Relaxed surfaces of Na3SbMg2O6 (C2/m)

Miller indices refer to the conventional cell with roughly a = 5.3 Å, b = 9.2 Å, c = 5.7 Å, beta = 108.4°. A slab's termination, or an adsorbate's site, needn't be the most stable one. Unless it was free, the lattice is the bulk crystal's, which may come from another functional.

A (131) slab (10 Mg, 15 Na, 30 O and 5 Sb atoms), relaxed in r2SCAN:
60
Lattice="7.1276 0 0 -3.1582 8.3246 0 0 0 24.1127" pbc="T T F"
Na 3.992 1.457 7.397
Na -0.489 7.102 7.424
O -0.785 2.196 7.488
Na 5.214 4.301 7.454
O 0.461 4.772 7.476
O 1.766 7.674 7.457
O 1.619 1.035 7.645
Mg 6.738 0.12 7.696
O 2.877 3.625 7.652
Mg 2.302 5.782 7.692
Sb 1.021 2.92 7.755
O 4.34 6.446 7.814
O 1.082 2.89 9.704
O 6.948 0.021 9.757
Mg 1.747 0.851 9.845
Na 5.908 2.268 9.831
O 2.512 5.675 9.758
Sb 4.389 6.422 9.816
Na 1.422 7.817 9.763
Mg 3.083 3.652 9.85
O 4.997 4.508 9.913
Na 0.17 5.082 9.888
O -0.872 7.153 9.914
O 3.68 1.65 10.04
O 4.412 6.408 11.833
O 1.853 0.896 11.964
Na 0.79 3.004 12.042
O 3.12 3.539 11.965
Na 6.657 0.252 12.07
Sb 3.723 1.628 12.056
O 5.594 2.36 12.149
Mg 5.046 4.405 12.056
Na 2.144 5.79 12.056
Mg -0.757 7.176 12.057
O 1.168 8.042 12.148
O -0.124 5.173 12.279
O 3.767 1.607 14.072
O 5.161 4.428 14.199
Na 4.119 6.499 14.225
O -0.709 7.073 14.2
Na 1.539 0.989 14.281
Mg 5.7 2.405 14.268
Na 2.867 3.763 14.349
Sb -0.1 5.159 14.297
Mg 1.205 7.929 14.262
O 6.365 0.366 14.409
O 0.499 3.235 14.355
O 1.777 5.906 14.355
O -0.051 5.135 16.299
Sb 6.426 0.336 16.358
Mg 0.709 3.136 16.417
Mg 1.987 5.799 16.421
O 5.828 2.222 16.467
O 1.412 7.956 16.46
O 1.104 1.06 16.625
O 3.827 6.809 16.637
Na 3.455 1.799 16.716
O 2.522 3.907 16.656
Na 4.778 4.479 16.689
Na -0.925 7.28 16.659

A (10-1) slab (10 Mg, 15 Na, 30 O and 5 Sb atoms), relaxed in r2SCAN:
60
Lattice="6.4299 0 0 0 9.2187 0 0 0 24.136" pbc="T T F"
Na 1.486 1.495 7.425
Na 1.486 7.724 7.425
O 3.265 0 7.453
O 3.304 3.178 7.501
Na 1.414 4.609 7.481
O 3.304 6.041 7.501
Mg 4.562 1.473 7.696
O 5.975 3.167 7.66
O 5.975 6.052 7.66
Mg 4.562 7.745 7.696
O 6.099 0 7.831
Sb 4.614 4.609 7.775
O 4.694 4.609 9.719
Na 2.918 0 9.799
Sb 6.157 0 9.828
O 4.78 1.48 9.773
Na 2.885 2.994 9.848
Na 2.885 6.225 9.848
O 4.78 7.739 9.773
O 1.093 1.47 9.923
Mg 6.166 3.054 9.859
Mg 6.166 6.164 9.859
O 1.093 7.749 9.923
O 1.149 4.609 10.049
O 6.185 0 11.841
O 6.25 3.144 11.974
O 6.25 6.075 11.974
Mg 1.189 1.524 12.068
Na 4.404 1.574 12.068
Sb 1.189 4.609 12.068
Na 4.404 4.609 12.068
Na 4.404 7.645 12.068
Mg 1.189 7.695 12.068
O 2.557 3.144 12.162
O 2.557 6.075 12.162
O 2.622 0 12.295
O 1.228 4.609 14.087
O 1.284 1.47 14.213
O 1.284 7.749 14.213
Sb 2.651 0 14.308
Na 5.89 0 14.337
Na 5.923 2.994 14.288
Mg 2.642 3.054 14.277
Mg 2.642 6.164 14.277
Na 5.923 6.225 14.288
O 4.027 1.48 14.363
O 4.114 4.609 14.417
O 4.027 7.739 14.363
O 2.708 0 16.305
Mg 4.246 1.473 16.44
Sb 4.194 4.609 16.361
Mg 4.246 7.745 16.44
O 2.832 3.167 16.476
O 2.832 6.052 16.476
O 5.504 3.178 16.635
O 5.504 6.041 16.635
O 5.543 0 16.683
Na 0.891 1.495 16.711
Na 0.964 4.609 16.655
Na 0.891 7.724 16.711
